Relaxed structures from a DFT study of Ir(acac)(CO) adsorbed on Al/Ir-terminated IrAl(110)

They can include metastable forms and reference structures, such as a clean host or a free molecule. Learned potentials proposed many of the starting structures, and made any amorphous part.

A slab (Al56C6H7Ir57O3), relaxed in rev-vdW-DF2 with the first 56 atoms held:
129
Lattice="14.7277 0 0 -4.9092 12.1497 0 0 0 25" pbc="T T F"
Al 3.682 0 6
Al 11.046 0 6
Ir 1.227 0.868 6
Ir 8.591 0.868 6
Al 6.137 1.736 6
Al 13.5 1.736 6
Ir 3.682 2.603 6
Ir 11.046 2.603 6
Al 1.227 3.471 6
Al 8.591 3.471 6
Ir -1.227 4.339 6
Ir 6.137 4.339 6
Al 3.682 5.207 6
Al 11.046 5.207 6
Ir 1.227 6.075 6
Ir 8.591 6.075 6
Al -1.227 6.943 6
Al 6.137 6.943 6
Ir 3.682 7.811 6
Ir 11.046 7.811 6
Al 1.227 8.678 6
Al 8.591 8.678 6
Ir -1.227 9.546 6
Ir 6.137 9.546 6
Al -3.682 10.414 6
Al 3.682 10.414 6
Ir 1.227 11.282 6
Ir 8.591 11.282 6
Al 0 0 8.126
Al 7.364 0 8.126
Ir 4.909 0.868 8.126
Ir 12.273 0.868 8.126
Al 2.455 1.736 8.126
Al 9.819 1.736 8.126
Ir 0 2.603 8.126
Ir 7.364 2.603 8.126
Al 4.909 3.471 8.126
Al 12.273 3.471 8.126
Ir 2.455 4.339 8.126
Ir 9.819 4.339 8.126
Al 0 5.207 8.126
Al 7.364 5.207 8.126
Ir -2.455 6.075 8.126
Ir 4.909 6.075 8.126
Al 2.455 6.943 8.126
Al 9.819 6.943 8.126
Ir 0 7.811 8.126
Ir 7.364 7.811 8.126
Al -2.455 8.678 8.126
Al 4.909 8.678 8.126
Ir 2.455 9.546 8.126
Ir 9.819 9.546 8.126
Al 0 10.414 8.126
Al 7.364 10.414 8.126
Ir -2.455 11.282 8.126
Ir 4.909 11.282 8.126
Ir 1.214 0.892 10.217
Ir 8.594 0.867 10.189
Ir 3.678 2.611 10.208
Ir 11.073 2.596 10.228
Al 8.587 3.466 10.244
Ir -1.223 4.297 10.24
Ir 6.135 4.335 10.19
Ir 1.206 6.098 10.222
Ir 8.588 6.073 10.19
Ir 3.684 7.806 10.198
Ir 11.049 7.806 10.191
Ir -1.188 9.501 10.228
Ir 6.136 9.543 10.195
Al 3.698 10.421 10.244
Ir 1.235 11.281 10.191
Ir 8.581 11.282 10.204
Al 6.136 1.735 10.259
Al 13.522 1.742 10.293
Al 1.226 3.469 10.282
Al 3.686 5.215 10.261
Al 11.022 5.2 10.257
Al -1.241 6.929 10.27
Al 6.147 6.944 10.252
Al 1.256 8.687 10.28
Al 8.592 8.671 10.254
Al -3.67 10.4 10.263
Al -1.22 12.141 10.256
Al 6.138 12.145 10.273
Ir 12.366 0.782 12.272
Ir 4.933 0.852 12.271
Ir 7.352 2.608 12.263
Ir 2.496 4.32 12.258
Ir 9.766 4.303 12.261
Al -0.076 5.146 12.345
Ir 12.23 6.042 12.252
Ir 4.96 6.075 12.257
Ir 7.375 7.8 12.267
Ir 9.819 9.489 12.271
Ir 2.525 9.594 12.257
Ir -2.41 11.249 12.262
Ir 4.904 11.278 12.272
Al 9.772 1.702 12.437
Ir 0.006 7.865 12.396
Al -4.835 12.007 12.436
Al 7.374 0.019 12.523
Al 2.543 1.69 12.474
Ir 0.123 2.405 12.5
Al 4.931 3.466 12.507
Al 7.37 5.203 12.533
Al 9.793 6.895 12.516
Al 2.593 6.999 12.502
Al -2.469 8.666 12.471
Al 4.956 8.683 12.534
Al 0.04 10.438 12.484
Al 7.355 10.371 12.507
Al 12.135 3.509 12.576
O 12.376 2.328 14.049
Ir 1.098 6.074 14.211
C 13.676 2.057 14.437
C 0.151 7.817 14.39
C -0.193 3.207 14.559
H -0.721 4.173 14.56
H 12.979 0.126 15.05
C 1.085 3.317 15.242
H -0.005 0.345 15.334
C 13.75 0.85 15.343
O 1.649 4.464 15.329
H 1.855 1.295 15.358
O -0.105 8.377 15.407
C 1.792 2.211 15.962
H 2.804 2.543 16.222
H 13.541 1.179 16.377
H 1.249 1.961 16.888

A slab (Al56C6H7Ir57O3), relaxed in rev-vdW-DF2 with the first 56 atoms held:
129
Lattice="14.7277 0 0 -4.9092 12.1497 0 0 0 25" pbc="T T F"
Al 3.682 0 6
Al 11.046 0 6
Ir 1.227 0.868 6
Ir 8.591 0.868 6
Al 6.137 1.736 6
Al 13.5 1.736 6
Ir 3.682 2.603 6
Ir 11.046 2.603 6
Al 1.227 3.471 6
Al 8.591 3.471 6
Ir -1.227 4.339 6
Ir 6.137 4.339 6
Al 3.682 5.207 6
Al 11.046 5.207 6
Ir 1.227 6.075 6
Ir 8.591 6.075 6
Al -1.227 6.943 6
Al 6.137 6.943 6
Ir 3.682 7.811 6
Ir 11.046 7.811 6
Al 1.227 8.678 6
Al 8.591 8.678 6
Ir -1.227 9.546 6
Ir 6.137 9.546 6
Al -3.682 10.414 6
Al 3.682 10.414 6
Ir 1.227 11.282 6
Ir 8.591 11.282 6
Al 0 0 8.126
Al 7.364 0 8.126
Ir 4.909 0.868 8.126
Ir 12.273 0.868 8.126
Al 2.455 1.736 8.126
Al 9.819 1.736 8.126
Ir 0 2.603 8.126
Ir 7.364 2.603 8.126
Al 4.909 3.471 8.126
Al 12.273 3.471 8.126
Ir 2.455 4.339 8.126
Ir 9.819 4.339 8.126
Al 0 5.207 8.126
Al 7.364 5.207 8.126
Ir -2.455 6.075 8.126
Ir 4.909 6.075 8.126
Al 2.455 6.943 8.126
Al 9.819 6.943 8.126
Ir 0 7.811 8.126
Ir 7.364 7.811 8.126
Al -2.455 8.678 8.126
Al 4.909 8.678 8.126
Ir 2.455 9.546 8.126
Ir 9.819 9.546 8.126
Al 0 10.414 8.126
Al 7.364 10.414 8.126
Ir -2.455 11.282 8.126
Ir 4.909 11.282 8.126
Al 11.053 0.004 10.245
Ir 1.228 0.865 10.198
Ir 8.566 0.873 10.227
Ir 3.695 2.58 10.223
Ir 11.044 2.604 10.19
Ir -1.233 4.339 10.191
Ir 6.147 4.335 10.203
Al 11.033 5.201 10.247
Ir 1.209 6.092 10.202
Ir 8.591 6.077 10.194
Ir 3.678 7.816 10.19
Ir 11.047 7.814 10.196
Ir 6.141 9.546 10.19
Ir -1.224 9.551 10.202
Ir 1.22 11.321 10.237
Ir 8.595 11.284 10.191
Al 3.672 0.006 10.307
Al 6.114 1.724 10.297
Al 13.504 1.738 10.259
Al 1.22 3.476 10.257
Al 8.59 3.474 10.27
Al 3.673 5.219 10.265
Al -1.233 6.94 10.285
Al 6.134 6.948 10.254
Al 1.222 8.67 10.282
Al 8.584 8.677 10.256
Al -3.682 10.417 10.276
Al 3.703 10.419 10.256
Ir 12.292 0.863 12.262
Ir -0.02 2.619 12.271
Ir 7.275 2.687 12.269
Ir 9.821 4.337 12.269
Ir 2.407 4.372 12.268
Ir 12.219 6.018 12.26
Ir 4.904 6.132 12.271
Ir -0.026 7.787 12.305
Ir 7.347 7.815 12.267
Ir 9.774 9.542 12.263
Ir 2.496 9.576 12.251
Ir -2.471 11.255 12.3
Ir 4.965 11.315 12.26
Al 9.871 1.763 12.44
Al 4.836 3.612 12.437
Al 0.099 10.468 12.361
Al 14.724 0.001 12.495
Ir 4.796 1.067 12.514
Al 2.369 1.756 12.462
Al 12.268 3.45 12.524
Al -0.036 5.215 12.496
Al 7.364 5.245 12.5
Al 9.772 6.931 12.515
Al 2.44 6.962 12.473
Al -2.587 8.572 12.5
Al 4.929 8.722 12.514
Al 7.364 10.415 12.529
Al 2.594 12.11 12.574
O 7.28 1.141 14.047
Ir -1.166 9.576 14.177
C 5.988 1.421 14.456
C 5.115 0.288 14.597
H 0.713 11.461 14.591
H 6.708 3.355 15.025
C -0.264 8.327 15.22
C 3.853 0.2 15.328
C 5.933 2.645 15.339
H 4.965 3.158 15.329
H 3.057 2.209 15.39
O -1.642 11.232 15.403
O 0.297 7.539 15.866
C 3.186 1.335 16.047
H 2.203 1.001 16.397
H 6.149 2.333 16.376
H 3.789 1.656 16.911

A slab (Al56C6H7Ir57O3), relaxed in rev-vdW-DF2 with the first 56 atoms held:
129
Lattice="14.7277 0 0 -4.9092 12.1497 0 0 0 25" pbc="T T F"
Al 3.682 0 6
Al 11.046 0 6
Ir 1.227 0.868 6
Ir 8.591 0.868 6
Al 6.137 1.736 6
Al 13.5 1.736 6
Ir 3.682 2.603 6
Ir 11.046 2.603 6
Al 1.227 3.471 6
Al 8.591 3.471 6
Ir -1.227 4.339 6
Ir 6.137 4.339 6
Al 3.682 5.207 6
Al 11.046 5.207 6
Ir 1.227 6.075 6
Ir 8.591 6.075 6
Al -1.227 6.943 6
Al 6.137 6.943 6
Ir 3.682 7.811 6
Ir 11.046 7.811 6
Al 1.227 8.678 6
Al 8.591 8.678 6
Ir -1.227 9.546 6
Ir 6.137 9.546 6
Al -3.682 10.414 6
Al 3.682 10.414 6
Ir 1.227 11.282 6
Ir 8.591 11.282 6
Al 0 0 8.126
Al 7.364 0 8.126
Ir 4.909 0.868 8.126
Ir 12.273 0.868 8.126
Al 2.455 1.736 8.126
Al 9.819 1.736 8.126
Ir 0 2.603 8.126
Ir 7.364 2.603 8.126
Al 4.909 3.471 8.126
Al 12.273 3.471 8.126
Ir 2.455 4.339 8.126
Ir 9.819 4.339 8.126
Al 0 5.207 8.126
Al 7.364 5.207 8.126
Ir -2.455 6.075 8.126
Ir 4.909 6.075 8.126
Al 2.455 6.943 8.126
Al 9.819 6.943 8.126
Ir 0 7.811 8.126
Ir 7.364 7.811 8.126
Al -2.455 8.678 8.126
Al 4.909 8.678 8.126
Ir 2.455 9.546 8.126
Ir 9.819 9.546 8.126
Al 0 10.414 8.126
Al 7.364 10.414 8.126
Ir -2.455 11.282 8.126
Ir 4.909 11.282 8.126
Ir 1.224 0.873 10.192
Ir 8.592 0.866 10.198
Ir 3.677 2.608 10.186
Ir 11.047 2.602 10.194
Ir -1.217 4.344 10.215
Ir 6.144 4.331 10.187
Ir 8.595 6.076 10.191
Al 6.153 6.949 10.237
Ir 3.673 7.816 10.223
Ir 11.044 7.81 10.194
Ir -1.224 9.533 10.186
Ir 6.133 9.549 10.195
Ir 1.254 11.264 10.195
Ir 8.588 11.277 10.193
Al 3.683 0.007 10.26
Al 6.137 1.733 10.254
Al 13.492 1.728 10.263
Al 1.237 3.483 10.282
Al 8.59 3.469 10.27
Al 3.685 5.195 10.288
Al 11.041 5.2 10.251
Ir 1.205 6.105 10.258
Al -1.243 6.938 10.289
Al 1.227 8.683 10.31
Al 8.592 8.678 10.267
Al -3.687 10.415 10.257
Al 3.688 10.415 10.287
Al 6.132 12.148 10.255
Ir 5.023 6.08 12.237
Ir 12.247 0.846 12.267
Ir 4.929 0.885 12.264
Ir -0.012 2.568 12.252
Ir 7.357 2.588 12.272
Ir 2.488 4.277 12.325
Ir 9.82 4.34 12.268
Ir 12.215 6.057 12.269
Ir 7.366 7.81 12.267
Ir 9.818 9.549 12.272
Ir -2.479 11.278 12.258
Ir 4.922 11.298 12.279
Ir -0.037 7.907 12.386
Ir 2.388 9.53 12.399
Al -0.046 10.489 12.394
Al 2.476 1.709 12.483
Al 9.809 1.752 12.519
Al 12.248 3.44 12.494
Al 4.911 3.481 12.498
Al 7.41 5.187 12.528
Al 2.583 6.873 12.451
Al 9.787 6.947 12.521
Al -2.481 8.677 12.477
Al 4.925 8.715 12.463
Al 7.372 10.401 12.521
Al 2.464 12.133 12.518
Al 9.793 12.135 12.507
Al -0.088 5.228 12.551
O 2.515 7.179 14.255
C 2.041 8.547 14.35
C 0.532 8.588 14.45
Ir 1.348 5.426 14.507
H 0.22 9.63 14.636
C 0.694 3.829 15.057
C -0.185 7.766 15.434
H 3.845 9.191 15.376
O 0.309 2.824 15.509
H -1.852 9.156 15.476
C 2.756 9.217 15.512
H 2.446 10.266 15.61
O 0.178 6.625 15.83
C -1.416 8.344 16.077
H -2.16 7.556 16.25
H 2.51 8.68 16.447
H -1.134 8.765 17.057

A slab (Al56C6H7Ir57O3), relaxed in rev-vdW-DF2 with the first 56 atoms held:
129
Lattice="14.7277 0 0 -4.9092 12.1497 0 0 0 25" pbc="T T F"
Al 3.682 0 6
Al 11.046 0 6
Ir 1.227 0.868 6
Ir 8.591 0.868 6
Al 6.137 1.736 6
Al 13.5 1.736 6
Ir 3.682 2.603 6
Ir 11.046 2.603 6
Al 1.227 3.471 6
Al 8.591 3.471 6
Ir -1.227 4.339 6
Ir 6.137 4.339 6
Al 3.682 5.207 6
Al 11.046 5.207 6
Ir 1.227 6.075 6
Ir 8.591 6.075 6
Al -1.227 6.943 6
Al 6.137 6.943 6
Ir 3.682 7.811 6
Ir 11.046 7.811 6
Al 1.227 8.678 6
Al 8.591 8.678 6
Ir -1.227 9.546 6
Ir 6.137 9.546 6
Al -3.682 10.414 6
Al 3.682 10.414 6
Ir 1.227 11.282 6
Ir 8.591 11.282 6
Al 0 0 8.126
Al 7.364 0 8.126
Ir 4.909 0.868 8.126
Ir 12.273 0.868 8.126
Al 2.455 1.736 8.126
Al 9.819 1.736 8.126
Ir 0 2.603 8.126
Ir 7.364 2.603 8.126
Al 4.909 3.471 8.126
Al 12.273 3.471 8.126
Ir 2.455 4.339 8.126
Ir 9.819 4.339 8.126
Al 0 5.207 8.126
Al 7.364 5.207 8.126
Ir -2.455 6.075 8.126
Ir 4.909 6.075 8.126
Al 2.455 6.943 8.126
Al 9.819 6.943 8.126
Ir 0 7.811 8.126
Ir 7.364 7.811 8.126
Al -2.455 8.678 8.126
Al 4.909 8.678 8.126
Ir 2.455 9.546 8.126
Ir 9.819 9.546 8.126
Al 0 10.414 8.126
Al 7.364 10.414 8.126
Ir -2.455 11.282 8.126
Ir 4.909 11.282 8.126
Ir 1.225 0.871 10.201
Ir 8.587 0.868 10.193
Ir 3.678 2.607 10.194
Ir 11.045 2.604 10.198
Ir -1.228 4.344 10.208
Ir 6.139 4.344 10.196
Ir 1.226 6.079 10.195
Ir 8.594 6.075 10.194
Ir 3.681 7.813 10.193
Ir 11.055 7.8 10.206
Ir -1.226 9.549 10.193
Ir 6.136 9.543 10.195
Ir 1.224 11.288 10.191
Ir 8.585 11.279 10.198
Al 3.671 0.016 10.267
Al 6.131 1.743 10.259
Al 13.506 1.735 10.287
Al 1.232 3.454 10.289
Al 8.578 3.464 10.252
Al 3.693 5.212 10.252
Al 11.048 5.212 10.293
Al -1.233 6.947 10.289
Al 6.14 6.944 10.264
Al 1.239 8.69 10.253
Al 8.593 8.676 10.265
Al -3.688 10.413 10.258
Al 3.681 10.416 10.261
Al 6.125 12.142 10.258
Ir 12.233 0.825 12.269
Ir 4.901 0.893 12.26
Ir -0.008 2.612 12.294
Ir 7.348 2.599 12.271
Ir 2.509 4.345 12.253
Ir 9.746 4.324 12.259
Ir -2.458 6.085 12.311
Ir 4.918 6.089 12.268
Ir 7.363 7.808 12.271
Ir 0.035 7.873 12.259
Ir 9.812 9.541 12.271
Ir 2.464 9.568 12.27
Ir -2.464 11.286 12.255
Ir 4.897 11.27 12.271
Al 7.353 0.009 12.514
Al 14.714 0 12.454
Al 9.773 1.705 12.512
Al 12.134 3.398 12.476
Al 4.926 3.483 12.518
Al 7.331 5.207 12.528
Al 0.111 5.312 12.451
Al 9.815 6.936 12.483
Al 2.495 6.973 12.501
Al -2.456 8.683 12.47
Al 4.913 8.681 12.518
Al 7.35 10.392 12.518
Al 0.011 10.455 12.48
Al 2.472 1.759 12.89
Ir -1.213 4.333 14.201
O 2.271 1.705 14.696
H -2.056 11.23 15.026
C -2.112 5.587 15.222
H 12.392 1.33 15.273
O -0.077 2.985 15.277
C 1.852 0.859 15.594
C -0.398 1.906 15.881
O 12.039 6.379 15.852
C -2.133 11.878 15.924
H 3.788 0.115 16.116
C 0.59 0.93 16.175
C 12.895 1.649 16.21
H 12.403 2.576 16.54
H -2.48 11.277 16.772
H 0.307 0.123 16.85
H 12.767 0.855 16.956

A slab (Al56C6H7Ir57O3), relaxed in rev-vdW-DF2 with the first 56 atoms held:
129
Lattice="14.7277 0 0 -4.9092 12.1497 0 0 0 25" pbc="T T F"
Al 3.682 0 6
Al 11.046 0 6
Ir 1.227 0.868 6
Ir 8.591 0.868 6
Al 6.137 1.736 6
Al 13.5 1.736 6
Ir 3.682 2.603 6
Ir 11.046 2.603 6
Al 1.227 3.471 6
Al 8.591 3.471 6
Ir -1.227 4.339 6
Ir 6.137 4.339 6
Al 3.682 5.207 6
Al 11.046 5.207 6
Ir 1.227 6.075 6
Ir 8.591 6.075 6
Al -1.227 6.943 6
Al 6.137 6.943 6
Ir 3.682 7.811 6
Ir 11.046 7.811 6
Al 1.227 8.678 6
Al 8.591 8.678 6
Ir -1.227 9.546 6
Ir 6.137 9.546 6
Al -3.682 10.414 6
Al 3.682 10.414 6
Ir 1.227 11.282 6
Ir 8.591 11.282 6
Al 0 0 8.126
Al 7.364 0 8.126
Ir 4.909 0.868 8.126
Ir 12.273 0.868 8.126
Al 2.455 1.736 8.126
Al 9.819 1.736 8.126
Ir 0 2.603 8.126
Ir 7.364 2.603 8.126
Al 4.909 3.471 8.126
Al 12.273 3.471 8.126
Ir 2.455 4.339 8.126
Ir 9.819 4.339 8.126
Al 0 5.207 8.126
Al 7.364 5.207 8.126
Ir -2.455 6.075 8.126
Ir 4.909 6.075 8.126
Al 2.455 6.943 8.126
Al 9.819 6.943 8.126
Ir 0 7.811 8.126
Ir 7.364 7.811 8.126
Al -2.455 8.678 8.126
Al 4.909 8.678 8.126
Ir 2.455 9.546 8.126
Ir 9.819 9.546 8.126
Al 0 10.414 8.126
Al 7.364 10.414 8.126
Ir -2.455 11.282 8.126
Ir 4.909 11.282 8.126
Ir 1.255 0.882 10.221
Ir 8.593 0.864 10.199
Ir 3.677 2.598 10.203
Ir 11.07 2.554 10.244
Ir -1.228 4.335 10.206
Ir 6.136 4.333 10.195
Ir 1.228 6.084 10.189
Ir 8.587 6.075 10.192
Ir 3.68 7.816 10.193
Ir 11.032 7.816 10.203
Ir 6.133 9.548 10.198
Ir -1.24 9.576 10.207
Ir 1.225 11.293 10.199
Ir 8.559 11.308 10.2
Al 6.139 1.741 10.261
Al 13.508 1.754 10.278
Al 1.234 3.49 10.259
Al 8.592 3.468 10.263
Al 3.694 5.215 10.254
Al 11.04 5.2 10.264
Al -1.228 6.95 10.266
Al 6.131 6.937 10.261
Al 1.228 8.688 10.257
Al 8.573 8.669 10.259
Al -3.675 10.407 10.276
Al 3.674 10.413 10.259
Al -1.222 12.147 10.31
Al 6.12 12.139 10.29
Ir 2.477 4.377 12.24
Al -4.845 12.136 12.196
Ir 4.938 0.901 12.289
Ir 7.364 2.608 12.274
Ir -0.049 2.758 12.271
Ir 9.802 4.338 12.268
Ir 4.912 6.079 12.273
Ir 12.255 6.087 12.273
Ir 0.026 7.828 12.267
Ir 7.34 7.778 12.274
Ir 2.455 9.549 12.273
Ir 9.8 9.485 12.259
Ir 4.874 11.258 12.278
Ir 12.275 0.898 12.45
Al 7.315 10.35 12.444
Ir -2.427 11.189 12.4
Al 7.363 0.004 12.525
Al 2.517 1.749 12.522
Al 9.787 1.737 12.496
Al 4.926 3.499 12.522
Al 12.239 3.521 12.488
Al 7.35 5.194 12.533
Al 0.001 5.285 12.502
Al 9.793 6.913 12.525
Al 2.472 6.964 12.524
Al -2.433 8.634 12.455
Al 4.887 8.652 12.53
Al 0.035 10.423 12.492
O 1.169 1.74 13.844
Ir 8.897 11.604 14.277
C 12.429 0.926 14.444
C -2.93 11.747 14.536
C 0.863 0.641 14.668
H -1.962 12.116 14.913
C -3.342 10.512 15.145
O 10.125 10.252 15.226
O 12.022 1.423 15.444
H -2.672 8.514 15.565
H -1.368 9.749 15.556
C -2.415 9.553 15.816
C 0.638 1.159 16.086
H -0.165 1.906 16.109
H 1.573 1.645 16.419
H 0.394 0.351 16.789
H -2.542 9.661 16.907
